Relaxed structures from a DFT study of Pt on Co's site in Co (P63/mmc)

They can include metastable forms and reference structures, such as a clean host or a free molecule. Learned potentials proposed many of the starting structures, and made any amorphous part.

A periodic cell (Co95Pt, net moment 161.8 μB), relaxed in RPBE:
96
Lattice="10.0649 0 0 -5.0325 8.7165 0 0 0 12.2159" pbc="T T T"
Co 2.57 1.447 1.013
Co 7.502 1.447 1.013
Pt 0.004 1.454 1.013
Co 5.036 1.454 1.013
Co 3.783 3.636 1.013
Co 6.289 3.636 1.013
Co -1.274 3.68 1.013
Co 1.281 3.68 1.013
Co -2.513 5.812 1.013
Co 0.003 5.821 1.013
Co 2.52 5.812 1.013
Co 5.036 5.806 1.013
Co -3.74 7.951 1.013
Co -1.247 7.987 1.013
Co 1.254 7.987 1.013
Co 3.747 7.951 1.013
Co 5.036 2.906 3.049
Co 3.778 5.086 3.049
Co 6.294 5.086 3.049
Co 1.289 0.712 3.093
Co 3.784 0.726 3.054
Co 6.288 0.726 3.054
Co 8.783 0.712 3.093
Co 0.004 2.938 3.093
Co 2.526 2.91 3.05
Co 7.546 2.91 3.051
Co -1.256 5.092 3.054
Co 1.263 5.092 3.054
Co -2.508 7.26 3.054
Co 0.004 7.265 3.054
Co 2.515 7.26 3.054
Co 5.036 7.258 3.051
Co 0.004 1.454 5.104
Co 2.525 1.457 5.09
Co 5.036 1.455 5.088
Co 7.547 1.457 5.09
Co -1.26 3.636 5.09
Co 1.267 3.636 5.09
Co 3.779 3.634 5.085
Co 6.293 3.634 5.085
Co -2.514 5.812 5.088
Co 0.003 5.812 5.09
Co 2.521 5.812 5.088
Co 5.036 5.811 5.085
Co -3.771 7.986 5.09
Co -1.254 7.991 5.09
Co 1.262 7.991 5.09
Co 3.778 7.986 5.09
Co 1.265 0.726 7.121
Co 3.781 0.726 7.12
Co 6.292 0.726 7.121
Co 8.807 0.725 7.121
Co 0.004 2.911 7.121
Co 2.521 2.908 7.12
Co 5.036 2.907 7.12
Co 7.551 2.908 7.121
Co -1.255 5.089 7.121
Co 1.262 5.089 7.121
Co 3.779 5.086 7.121
Co 6.294 5.086 7.121
Co -2.51 7.263 7.121
Co 0.004 7.265 7.121
Co 2.517 7.263 7.121
Co 5.036 7.263 7.121
Co 0.004 1.454 9.138
Co 2.525 1.457 9.152
Co 5.036 1.455 9.154
Co 7.547 1.457 9.152
Co -1.26 3.636 9.152
Co 1.267 3.636 9.152
Co 3.78 3.634 9.157
Co 6.293 3.634 9.157
Co -2.514 5.812 9.153
Co 0.004 5.812 9.151
Co 2.521 5.812 9.153
Co 5.036 5.81 9.157
Co -3.771 7.986 9.152
Co -1.254 7.991 9.152
Co 1.262 7.991 9.151
Co 3.778 7.986 9.152
Co 1.289 0.712 11.149
Co 8.783 0.712 11.149
Co 0.004 2.938 11.149
Co 3.784 0.726 11.187
Co 6.288 0.726 11.187
Co 2.526 2.91 11.19
Co 5.036 2.907 11.192
Co 7.546 2.91 11.191
Co -1.256 5.092 11.187
Co 1.263 5.092 11.187
Co 3.778 5.086 11.192
Co 6.295 5.086 11.192
Co -2.508 7.26 11.187
Co 0.004 7.265 11.187
Co 2.515 7.26 11.187
Co 5.036 7.258 11.191

A periodic cell (Co95Pt, net moment 156.6 μB), relaxed in RPBE:
96
Lattice="10.0649 0 0 -5.0325 8.7165 0 0 0 12.2159" pbc="T T T"
Co 2.566 1.446 1.018
Co 7.499 1.446 1.018
Pt 0 1.453 1.018
Co 5.032 1.453 1.018
Co 3.78 3.635 1.018
Co 6.285 3.635 1.018
Co -1.278 3.679 1.018
Co 1.278 3.679 1.018
Co -2.517 5.811 1.018
Co 0 5.819 1.018
Co 2.517 5.811 1.018
Co 5.032 5.805 1.018
Co -3.744 7.95 1.018
Co 3.744 7.95 1.018
Co -1.251 7.986 1.018
Co 1.251 7.986 1.018
Co 1.285 0.711 3.098
Co 3.781 0.725 3.06
Co 6.284 0.725 3.06
Co 8.78 0.711 3.098
Co 0 2.937 3.098
Co 2.522 2.909 3.057
Co 5.032 2.905 3.055
Co 7.543 2.909 3.057
Co -1.26 5.091 3.06
Co 1.26 5.091 3.06
Co 3.774 5.085 3.055
Co 6.291 5.085 3.055
Co -2.511 7.259 3.06
Co 0 7.264 3.06
Co 2.511 7.259 3.06
Co 5.032 7.257 3.057
Co 0 1.453 5.109
Co 2.521 1.456 5.095
Co 5.032 1.454 5.093
Co 7.544 1.456 5.095
Co -1.263 3.635 5.095
Co 1.263 3.635 5.095
Co 3.776 3.633 5.09
Co 6.289 3.633 5.09
Co -2.517 5.81 5.093
Co 0 5.811 5.095
Co 2.517 5.81 5.093
Co 5.032 5.809 5.09
Co -3.775 7.984 5.095
Co -1.258 7.99 5.095
Co 1.258 7.99 5.095
Co 3.774 7.984 5.095
Co 1.262 0.724 7.126
Co 3.777 0.724 7.126
Co 6.288 0.724 7.126
Co 8.803 0.724 7.126
Co 0 2.91 7.126
Co 2.518 2.906 7.126
Co 5.032 2.906 7.126
Co 7.547 2.906 7.126
Co -1.258 5.088 7.126
Co 1.258 5.088 7.126
Co 3.775 5.084 7.126
Co 6.29 5.084 7.126
Co -2.513 7.262 7.126
Co 0 7.264 7.126
Co 2.513 7.262 7.126
Co 5.032 7.262 7.126
Co 0 1.453 9.143
Co 2.521 1.456 9.157
Co 5.032 1.454 9.158
Co 7.544 1.456 9.157
Co -1.263 3.635 9.157
Co 1.263 3.635 9.157
Co 3.776 3.633 9.162
Co 6.289 3.633 9.162
Co -2.517 5.81 9.158
Co 0 5.811 9.156
Co 2.517 5.81 9.158
Co 5.032 5.809 9.162
Co -3.775 7.984 9.157
Co -1.258 7.99 9.156
Co 1.258 7.99 9.156
Co 3.774 7.984 9.157
Co 1.285 0.711 11.153
Co 3.781 0.725 11.192
Co 6.284 0.725 11.192
Co 8.78 0.711 11.153
Co 0 2.937 11.153
Co 2.522 2.909 11.195
Co 5.032 2.905 11.197
Co 7.543 2.909 11.195
Co -1.26 5.091 11.192
Co 1.26 5.091 11.192
Co 3.774 5.085 11.197
Co 6.291 5.085 11.197
Co -2.511 7.259 11.192
Co 0 7.264 11.192
Co 2.511 7.259 11.192
Co 5.032 7.257 11.195

A periodic cell (Co95Pt, net moment 150 μB), relaxed in PBEsol:
96
Lattice="9.825 0 0 -4.9125 8.5087 0 0 0 11.9028" pbc="T T T"
Pt 0 1.418 0.992
Co 2.506 1.413 0.992
Co 4.912 1.418 0.992
Co 7.318 1.413 0.992
Co 3.69 3.548 0.992
Co 6.135 3.548 0.992
Co -1.249 3.591 0.992
Co 1.249 3.591 0.992
Co -2.456 5.673 0.992
Co 0 5.68 0.992
Co 2.456 5.673 0.992
Co 4.912 5.666 0.992
Co -3.655 7.759 0.992
Co -1.222 7.796 0.992
Co 1.222 7.796 0.992
Co 3.655 7.759 0.992
Co 1.257 0.693 3.021
Co 3.691 0.707 2.982
Co 6.134 0.707 2.982
Co 8.568 0.693 3.021
Co 2.461 2.839 2.979
Co 4.912 2.836 2.977
Co 7.364 2.839 2.979
Co 0 2.869 3.021
Co -1.23 4.97 2.982
Co 1.23 4.97 2.982
Co 3.684 4.964 2.977
Co 6.141 4.964 2.977
Co -2.451 7.086 2.982
Co 0 7.091 2.981
Co 2.451 7.086 2.982
Co 4.912 7.085 2.979
Co 0 1.418 4.975
Co 2.462 1.421 4.967
Co 4.912 1.419 4.963
Co 7.363 1.421 4.967
Co -1.233 3.549 4.967
Co 1.233 3.549 4.967
Co 3.686 3.546 4.96
Co 6.139 3.546 4.96
Co -2.457 5.672 4.963
Co 0 5.673 4.965
Co 2.457 5.672 4.963
Co 4.912 5.671 4.96
Co -3.684 7.793 4.967
Co -1.228 7.799 4.965
Co 1.228 7.799 4.965
Co 3.684 7.793 4.967
Co 1.231 0.707 6.943
Co 3.687 0.707 6.943
Co 6.138 0.707 6.943
Co 8.594 0.707 6.943
Co 0 2.84 6.943
Co 2.458 2.837 6.943
Co 4.912 2.837 6.943
Co 7.367 2.837 6.943
Co -1.227 4.967 6.943
Co 1.227 4.967 6.943
Co 3.685 4.963 6.943
Co 6.14 4.963 6.943
Co -2.453 7.089 6.943
Co 0 7.091 6.943
Co 2.453 7.089 6.943
Co 4.912 7.089 6.943
Co 0 1.418 8.912
Co 2.462 1.421 8.92
Co 4.912 1.419 8.923
Co 7.363 1.421 8.92
Co -1.233 3.549 8.92
Co 1.233 3.549 8.92
Co 3.686 3.546 8.927
Co 6.139 3.546 8.927
Co -2.457 5.672 8.923
Co 0 5.673 8.922
Co 2.457 5.672 8.923
Co 4.912 5.671 8.927
Co -3.684 7.793 8.92
Co -1.228 7.799 8.922
Co 1.228 7.799 8.922
Co 3.684 7.793 8.92
Co 1.257 0.693 10.865
Co 3.691 0.707 10.904
Co 6.134 0.707 10.904
Co 8.568 0.693 10.865
Co 2.461 2.839 10.908
Co 4.912 2.836 10.91
Co 7.364 2.839 10.908
Co 0 2.869 10.865
Co -1.23 4.97 10.904
Co 1.23 4.97 10.904
Co 3.684 4.964 10.91
Co 6.141 4.964 10.91
Co -2.451 7.086 10.904
Co 0 7.091 10.906
Co 2.451 7.086 10.904
Co 4.912 7.085 10.908
